Relaxed crystal structures

Ag4PtSe3 (P63/mmc), relaxed in r2SCAN+rVV10:
{"group": "P6_3/mmc", "cell": {"a": 4.558, "c": 16.732}, "sites": [["Ag", "4f", "1/3", "2/3", 0.0394], ["Ag", "4f", "1/3", "2/3", 0.6446], ["Pt", "2b", 0, 0, 0.25], ["Se", "2c", "1/3", "2/3", 0.25], ["Se", "4e", 0, 0, 0.1003]]}

Ag4PtSe3 (C2/c), relaxed in r2SCAN+rVV10:
{"group": "C2/c", "cell": {"a": 16.322, "b": 4.949, "c": 8.329, "beta": 106.82}, "sites": [["Pt", "4a", 0, 0, 0], ["Se", "4e", 0, 0.2771, 0.25], ["Se", "8f", 0.158, 0.0498, 0.0838], ["Ag", "8f", 0.1039, 0.678, 0.2883], ["Ag", "8f", 0.2235, 0.5511, 0.0948]]}

Ag4PtSe3 (P21/c), relaxed in r2SCAN+rVV10:
{"group": "P2_1/n", "cell": {"a": 4.935, "b": 11.344, "c": 11.52, "beta": 90.05}, "sites": [["Pt", "4e", 0.0382, 0.114, 0.1154], ["Se", "4e", 0.0459, 0.1026, 0.8988], ["Se", "4e", 0.1569, 0.3248, 0.1229], ["Se", "4e", -0.0065, 0.1234, 0.3273], ["Ag", "4e", 0.5507, 0.182, 0.9995], ["Ag", "4e", 0.5036, 0.0088, 0.8131], ["Ag", "4e", 0.9812, 0.3852, 0.9102], ["Ag", "4e", 0.6619, 0.4076, 0.1165]]}

Ag4PtSe3 (P-1), relaxed in r2SCAN+rVV10:
{"group": "P-1", "cell": {"a": 6.494, "b": 3.853, "c": 62.43, "alpha": 90.77, "beta": 91.22, "gamma": 90.12}, "sites": [["Pt", "2i", 0.2499, 0.25, 0], ["Se", "2i", 0.5896, 0.2541, 0.0202], ["Se", "2i", 0.0899, 0.7542, 0.0202], ["Se", "2i", 0.9394, 0.2618, 0.0602], ["Se", "2i", 0.4385, 0.7616, 0.0603], ["Pt", "2i", 0.2788, 0.2658, 0.0805], ["Pt", "2i", 0.7785, 0.7659, 0.0804], ["Se", "2i", 0.6189, 0.27, 0.1007], ["Se", "2i", 0.1181, 0.7698, 0.1008], ["Se", "2i", 0.9657, 0.2768, 0.1412], ["Se", "2i", 0.4683, 0.7784, 0.1407], ["Pt", "2i", 0.304, 0.2814, 0.1607], ["Pt", "2i", 0.8081, 0.7815, 0.1614], ["Se", "2i", 0.6419, 0.2851, 0.1814], ["Se", "2i", 0.1507, 0.7857, 0.1815], ["Ag", "2i", 0.6663, 0.2659, 0.2226], ["Se", "2i", 0.0913, 0.2906, 0.2248], ["Ag", "2i", 0.3617, 0.7616, 0.2364], ["Ag", "2i", 0.9091, 0.7386, 0.2497], ["Se", "2i", 0.6016, 0.1096, 0.2636], ["Ag", "2i", 0.1969, 0.2545, 0.2689], ["Ag", "2i", 0.5323, 0.6428, 0.2933], ["Se", "2i", 0.0105, 0.6272, 0.2984], ["Ag", "2i", 0.7896, 0.1815, 0.3196], ["Ag", "2i", 0.2649, 0.1786, 0.3162], ["Se", "2i", 0.5205, 0.7623, 0.337], ["Ag", "2i", 0.0497, 0.6964, 0.3448], ["Ag", "2i", 0.7016, 0.2253, 0.3651], ["Se", "2i", 0.0949, 0.2299, 0.3771], ["Ag", "2i", 0.4052, 0.7256, 0.3791], ["Ag", "2i", 0.8292, 0.7277, 0.3979], ["Ag", "2i", 0.5333, 0.2308, 0.4094], ["Ag", "2i", 0.23, 0.7318, 0.4201], ["Ag", "2i", 0.9364, 0.2345, 0.4306], ["Ag", "2i", 0.637, 0.7373, 0.4408], ["Ag", "2i", 0.3396, 0.2392, 0.4521], ["Ag", "2i", 0.0406, 0.7417, 0.4624], ["Ag", "2i", 0.7427, 0.2442, 0.4732], ["Ag", "2i", 0.4457, 0.7464, 0.4839], ["Ag", "2i", 0.1482, 0.2488, 0.4948]]}

Ag4PtSe3 (P-1), relaxed in r2SCAN+rVV10:
{"group": "P-1", "cell": {"a": 5.016, "b": 6.271, "c": 11.077, "alpha": 91.25, "beta": 107, "gamma": 107.64}, "sites": [["Pt", "2i", 0.0647, 0.9645, 0.1721], ["Se", "2i", 0.1661, 0.273, 0.0382], ["Se", "2i", 0.2912, 0.2283, 0.3737], ["Se", "2i", 0.8741, 0.6455, 0.2845], ["Ag", "2i", 0.688, 0.2024, 0.1983], ["Ag", "2i", 0.4153, 0.7509, 0.0765], ["Ag", "2i", 0.8168, 0.1524, 0.4684], ["Ag", "2i", 0.4364, 0.7035, 0.3412]]}

Ag4PtSe3 (P-1), relaxed in r2SCAN+rVV10:
{"group": "P-1", "cell": {"a": 4.827, "b": 7.566, "c": 9.029, "alpha": 90.64, "beta": 94.44, "gamma": 85.79}, "sites": [["Pt", "2i", 0.0213, 0.2467, -0.0037], ["Se", "2i", 0.0541, 0.0036, 0.1778], ["Se", "2i", 0.0423, 0.5005, 0.1827], ["Ag", "2i", 0.5383, 0.3477, 0.1336], ["Ag", "2i", 0.5116, 0.7301, 0.1838], ["Se", "2i", 0.3398, 0.2576, 0.5217], ["Ag", "2i", 0.8087, 0.3751, 0.4464], ["Ag", "2i", -0.3869, 1.0564, 0.3313]]}

Ag4PtSe3 (P-3), relaxed in r2SCAN+rVV10:
{"group": "P-3", "cell": {"a": 7.574, "c": 25.553}, "sites": [["Pt", "2c", 0, 0, 0.0988], ["Pt", "6g", 0.5017, 0.0016, 0.0995], ["Se", "2d", "1/3", "2/3", 0.0503], ["Se", "6g", 0.8317, 0.6659, 0.0498], ["Se", "2d", "2/3", "1/3", 0.1502], ["Se", "6g", 0.1605, 0.3311, 0.1494], ["Ag", "6g", 0.0174, 0.2434, 0.2544], ["Se", "6g", 0.6255, 1.0273, 0.2711], ["Se", "2c", 0, 0, 0.3725], ["Ag", "6g", 0.433, 0.1458, 0.3562], ["Ag", "6g", 0.5685, 0.8489, 0.3615], ["Ag", "2d", "1/3", "2/3", 0.4541], ["Ag", "6g", 0.7556, 0.8018, 0.4553], ["Ag", "6g", 0.9034, 0.5208, 0.4523]]}

Ag17Pt4Se11 (P-3), no spin, relaxed in r2SCAN+rVV10:
{"group": "P-3", "cell": {"a": 7.566, "c": 25.364}, "sites": [["Pt", "2c", 0, 0, 0.0997], ["Pt", "6g", 0.5017, 0.0017, 0.1004], ["Se", "2d", "1/3", "2/3", 0.0507], ["Se", "6g", 0.8318, 0.6661, 0.0502], ["Se", "2d", "2/3", "1/3", 0.1512], ["Se", "6g", 0.1599, 0.3311, 0.1508], ["Ag", "6g", 0.0239, 0.2401, 0.2587], ["Se", "6g", 0.6302, 1.0364, 0.2714], ["Ag", "2c", 0, 0, 0.3579], ["Ag", "6g", 0.4292, 0.1423, 0.3584], ["Ag", "6g", 0.5725, 0.8533, 0.3623], ["Ag", "2d", "1/3", "2/3", 0.4538], ["Ag", "6g", 0.7636, 0.8074, 0.4532], ["Ag", "6g", 0.9038, 0.5218, 0.4526]]}

Ag4PtSe3 (C2/m), relaxed in r2SCAN+rVV10:
{"group": "C2/m", "cell": {"a": 6.71, "b": 10.687, "c": 9.108, "beta": 95.04}, "sites": [["Ag", "2a", 0, 0, 0], ["Ag", "2c", 0, 0, 0.5], ["Ag", "4i", 0.3771, 0, 0.622], ["Ag", "8j", 0.2228, 0.3349, 0.6118], ["Pt", "4g", 0, 0.3264, 0], ["Se", "4i", 0.3612, 0, 0.1439], ["Se", "8j", 0.1791, 0.1786, 0.8337]]}

Ag2PtSe3 (P-31m), no spin, relaxed in r2SCAN+rVV10:
{"group": "P-31m", "cell": {"a": 6.542, "c": 7.349}, "sites": [["Ag", "1a", 0, 0, 0], ["Ag", "3g", 0.5, 0, 0.5], ["Pt", "2c", "1/3", "2/3", 0], ["Se", "6k", 0.3554, 0, 0.1861]]}

Ag4PtSe3 (P21/c), relaxed in r2SCAN+rVV10:
{"group": "P2_1/c", "cell": {"a": 5.05, "b": 21.076, "c": 6.122, "beta": 105.3}, "sites": [["Pt", "4e", 0.952, 0.087, 0.929], ["Se", "4e", 0.1401, 0.0183, 0.2629], ["Se", "4e", 0.0572, 0.1875, 0.1489], ["Se", "4e", 0.6656, 0.1424, 0.5893], ["Ag", "4e", 0.555, 0.0928, 0.1682], ["Ag", "4e", 0.3645, 0.0418, 0.725], ["Ag", "4e", 0.5377, 0.2279, 0.0821], ["Ag", "4e", 0.1853, 0.1733, 0.6414]]}

Ag4PtSe3 (I4/m), relaxed in r2SCAN+rVV10:
{"group": "I4/m", "cell": {"a": 10.712, "c": 11.13}, "sites": [["Pt", "8h", 0.2504, 0.0188, 0], ["Se", "8h", 0.2127, 0.2507, 0], ["Se", "16i", 0.2651, 0.0521, 0.2185], ["Ag", "4e", 0, 0, 0.1275], ["Ag", "16i", 0.1024, 0.1612, 0.3666], ["Ag", "8h", 0.4994, 0.1281, 0], ["Ag", "4d", 0, 0.5, 0.25]]}

Ag4PtSe3 (P-1), no spin, relaxed in r2SCAN+rVV10:
{"group": "P-1", "cell": {"a": 9.738, "b": 9.304, "c": 10.118, "alpha": 115.71, "beta": 120.04, "gamma": 92.92}, "sites": [["Pt", "2i", 0.024, 0.2558, 0.2676], ["Pt", "2i", 0.2474, 0.9817, 0.243], ["Se", "2i", 0.2709, 0.2346, 0.5127], ["Se", "2i", 0.221, 0.7321, 0.9821], ["Se", "2i", 0.2445, 0.4465, 0.3045], ["Se", "2i", 0.4678, 0.13, 0.2448], ["Se", "2i", 0.1768, 0.9281, 0.737], ["Se", "2i", 0.9409, 0.2208, 0.7676], ["Ag", "2i", 0.1175, 0.1096, 0.0077], ["Ag", "2i", 0.534, 0.4438, 0.3176], ["Ag", "2i", 0.5092, 0.1607, 1.0055], ["Ag", "2i", 0.1218, 0.1659, 0.6411], ["Ag", "2i", 0.1737, 0.5151, 0.0624], ["Ag", "2i", 0.1491, 0.5019, 0.644], ["Ag", "2i", 0.4121, 0.825, 0.4275], ["Ag", "2i", 0.8188, 0.3122, 0.5081]]}

Ag4PtSe3 (P-1), relaxed in r2SCAN+rVV10:
{"group": "P-1", "cell": {"a": 6.005, "b": 6.763, "c": 9.383, "alpha": 87.15, "beta": 84.51, "gamma": 56.68}, "sites": [["Pt", "2i", 0.1428, 0.8427, 0.1709], ["Se", "2i", 0.1151, 0.1648, 0.0166], ["Se", "2i", 0.4052, 0.8609, 0.3567], ["Se", "2i", 0.1594, 0.5042, 0.3036], ["Ag", "2i", 0.5404, 0.6818, 0.9422], ["Ag", "2i", 0.754, 0.4706, 0.2084], ["Ag", "2i", 0.6486, 0.1084, 0.3286], ["Ag", "2i", 1.0467, 0.7681, 0.5276]]}

Ag4PtSe3 (P3), relaxed in r2SCAN+rVV10:
{"group": "P3", "cell": {"a": 7.549, "c": 26.303}, "sites": [["Pt", "1a", 0, 0, 0.098], ["Pt", "3d", 0.5016, 0.0017, 0.0988], ["Se", "1b", "1/3", "2/3", 0.0505], ["Se", "3d", 0.8326, 0.6659, 0.0502], ["Se", "1c", "2/3", "1/3", 0.1481], ["Se", "3d", 0.1598, 0.3308, 0.1475], ["Pt", "1a", 0, 0, 0.9042], ["Pt", "3d", 0.5007, 1.0014, 0.9049], ["Se", "1c", "2/3", "1/3", 0.9534], ["Se", "3d", 0.1664, 0.3322, 0.953], ["Se", "1b", "1/3", "2/3", 0.8566], ["Se", "3d", 0.8296, 0.6657, 0.8552], ["Ag", "3d", 0.0237, 0.2412, 0.2522], ["Se", "3d", 0.6307, 0.0363, 0.2641], ["Ag", "1a", 0, 0, 0.3466], ["Ag", "3d", 0.4312, 0.1443, 0.3491], ["Ag", "3d", 0.5709, 0.8534, 0.3519], ["Ag", "1b", "1/3", "2/3", 0.4406], ["Ag", "3d", 0.7635, 0.8083, 0.4387], ["Ag", "3d", 0.9039, 0.5213, 0.4404], ["Ag", "1c", "2/3", "1/3", 0.5325], ["Ag", "3d", 0.2447, 0.1954, 0.5289], ["Ag", "3d", 0.0913, 0.4696, 0.5302], ["Se", "1a", 0, 0, 0.6049], ["Se", "1b", "1/3", "2/3", 0.6086], ["Ag", "3d", 0.9075, 0.5256, 0.6207], ["Ag", "1a", 0, 0, 0.7224], ["Ag", "1b", "1/3", "2/3", 0.7579], ["Se", "3d", 0.3348, 0.3525, 0.7131], ["Ag", "3d", 0.6788, 0.579, 0.7594]]}

Ag4PtSe3 (P21/c), relaxed in r2SCAN+rVV10:
{"group": "P2_1/c", "cell": {"a": 12.909, "b": 5.024, "c": 12.077, "beta": 126.11}, "sites": [["Pt", "4e", 0.1716, -0.0004, 0.0668], ["Se", "4e", 0.0419, 0.0558, 0.1567], ["Se", "4e", 0.3762, 0.0803, 0.2941], ["Se", "4e", 0.2888, 0.9221, 0.9669], ["Ag", "4e", 0.1834, 0.5237, 0.1978], ["Ag", "4e", 0.0908, 0.4761, 0.9179], ["Ag", "4e", 0.4501, 0.5779, 0.2862], ["Ag", "4e", 0.3516, 0.4247, 0.0066]]}

Ag4PtSe3 (C2/c), relaxed in r2SCAN+rVV10:
{"group": "C2/c", "cell": {"a": 21.201, "b": 5.091, "c": 11.816, "beta": 100.9}, "sites": [["Pt", "8f", 0.3366, 0.2533, 0.989], ["Se", "8f", 0.2697, 0.335, 0.1364], ["Se", "8f", 0.4356, 0.3634, 0.1286], ["Se", "8f", 0.3936, 0.1056, 0.8363], ["Ag", "8f", 0.3402, 0.788, 0.1152], ["Ag", "8f", 0.2979, 0.7152, 0.8743], ["Ag", "8f", 0.4767, 0.8657, 0.1055], ["Ag", "8f", 0.4335, 0.6131, 0.8874]]}

Ag4PtSe3 (R-3), relaxed in r2SCAN+rVV10:
{"group": "R-3", "cell": {"a": 7.576, "c": 76.562}, "sites": [["Pt", "6c", 0, 0, 0.0333], ["Pt", "18f", 0.4998, 0.0006, 0.033], ["Se", "6c", 0, 0, 0.3498], ["Se", "18f", 0.8346, 0.6673, 0.0167], ["Se", "6c", 0, 0, 0.7166], ["Se", "18f", 0.1714, 0.3355, 0.0498], ["Ag", "18f", 0.3155, 0.4253, 0.085], ["Se", "18f", 0.7091, 0.6391, 0.0903], ["Se", "6c", 0, 0, 0.4574], ["Ag", "18f", 0.9001, 0.5211, 0.1187], ["Ag", "18f", 0.7647, 0.8176, 0.1205], ["Ag", "6c", 0, 0, 0.1513], ["Ag", "18f", 0.5777, 0.8649, 0.1517], ["Ag", "18f", 0.4298, 0.1457, 0.1507]]}

Ag4PtSe3 (P-1), relaxed in r2SCAN+rVV10:
{"group": "P-1", "cell": {"a": 8.891, "b": 9.691, "c": 11.169, "alpha": 88.41, "beta": 91.77, "gamma": 98.09}, "sites": [["Ag", "2i", 0.0162, 0.1901, 0.039], ["Ag", "2i", 0.0172, 0.1537, 0.4272], ["Ag", "2i", 0.0231, 0.8062, 0.2232], ["Ag", "2i", 0.0906, 0.4529, 0.9014], ["Ag", "2i", 0.1322, 0.4581, 0.6481], ["Ag", "2i", 0.1656, 0.4303, 0.397], ["Ag", "2i", 0.2019, 0.435, 0.1409], ["Ag", "2i", 0.3373, 0.7863, 0.6043], ["Ag", "2i", 0.3458, 0.8063, 0.8676], ["Ag", "2i", 0.377, 0.6664, 0.279], ["Ag", "2i", 0.4685, 0.9183, 0.1127], ["Ag", "2i", 0.4786, 0.9385, 0.3798], ["Pt", "2i", 0.2916, 0.2178, 0.7488], ["Pt", "2i", 0.3371, 0.1993, 0.4154], ["Pt", "2i", 0.3334, 0.1919, 0.0803], ["Se", "2i", 0.07, 0.688, 0.7599], ["Se", "2i", 0.1437, 0.694, 0.4264], ["Se", "2i", 0.2206, 0.702, 0.0772], ["Se", "2i", 0.2107, 0.0469, 0.9122], ["Se", "2i", 0.2216, 0.0513, 0.5855], ["Se", "2i", 0.2578, 0.0288, 0.2526], ["Se", "2i", 0.3677, 0.3747, 0.9181], ["Se", "2i", 0.3897, 0.3754, 0.5777], ["Se", "2i", 0.4566, 0.3409, 0.2463]]}
